HgIn4Sb4S (R3m)

This crystal was modelled from CdIn4Sb4S (R3m; itself a constructed crystal) by replacing Cd by Hg.

Method
The geometry is from r2SCAN (VASP, 500 eV cutoff) under symmetry constraints. Values from PBEsol (VASP) and the machine-learned potential PET-OMat-S follow a separate relaxation.

Computing times, on virtual CPUs of a shared Intel Xeon server
Method | k-points | One run
r2SCAN (VASP) | 8×8×8 | 6.5 min on 16 CPUs
PBEsol (VASP) | 8×8×8 | 2.7 min on 8 CPUs
HSE06 (VASP) | 4×4×4 | 34 min on 16 CPUs
PET-OMat-S | n/a | under 1 s on 1 CPU
One run is the wall time to compute the 10-atom cell from scratch, at fixed geometry with those k-points, plus any analysis of its bands, orbitals and charges, which differs between methods. Semilocal runs correct the energies, forces and stresses of HSE06 (VASP) for a coarse k-mesh, and a single run's time leaves them out.

The formation energy's elemental references include the S8 molecule.

Structure
data_HgIn4Sb4S
_symmetry_space_group_name_H-M 'R3m'
_symmetry_Int_Tables_number 160
_cell_length_a 4.589
_cell_length_b 4.589
_cell_length_c 55.267
_cell_angle_alpha 90
_cell_angle_beta 90
_cell_angle_gamma 120
loop_
_atom_site_label
_atom_site_fract_x
_atom_site_fract_y
_atom_site_fract_z
S1 0 0 0.3478
Hg1 0 0 0.9991
In1 0 0 0.1968
In2 0 0 0.3929
In3 0 0 0.5991
In4 0 0 0.7946
Sb1 0 0 0.1455
Sb2 0 0 0.5477
Sb3 0 0 0.7434
Sb4 0 0 0.9495

Hg has 3 S at 2.78 and 1 Sb at 2.74 Å.

Properties
Property | r2SCAN | PBEsol | PET-OMat-S
Formation energy (eV/atom) | −0.239 | −0.095 | −0.119
Volume per atom (Å³) | 33.60 | 32.95 | 34.89

It has no band gap in r2SCAN.

Stability
At 0 K, PET-OMat-S finds a vibration that is very soft or unstable.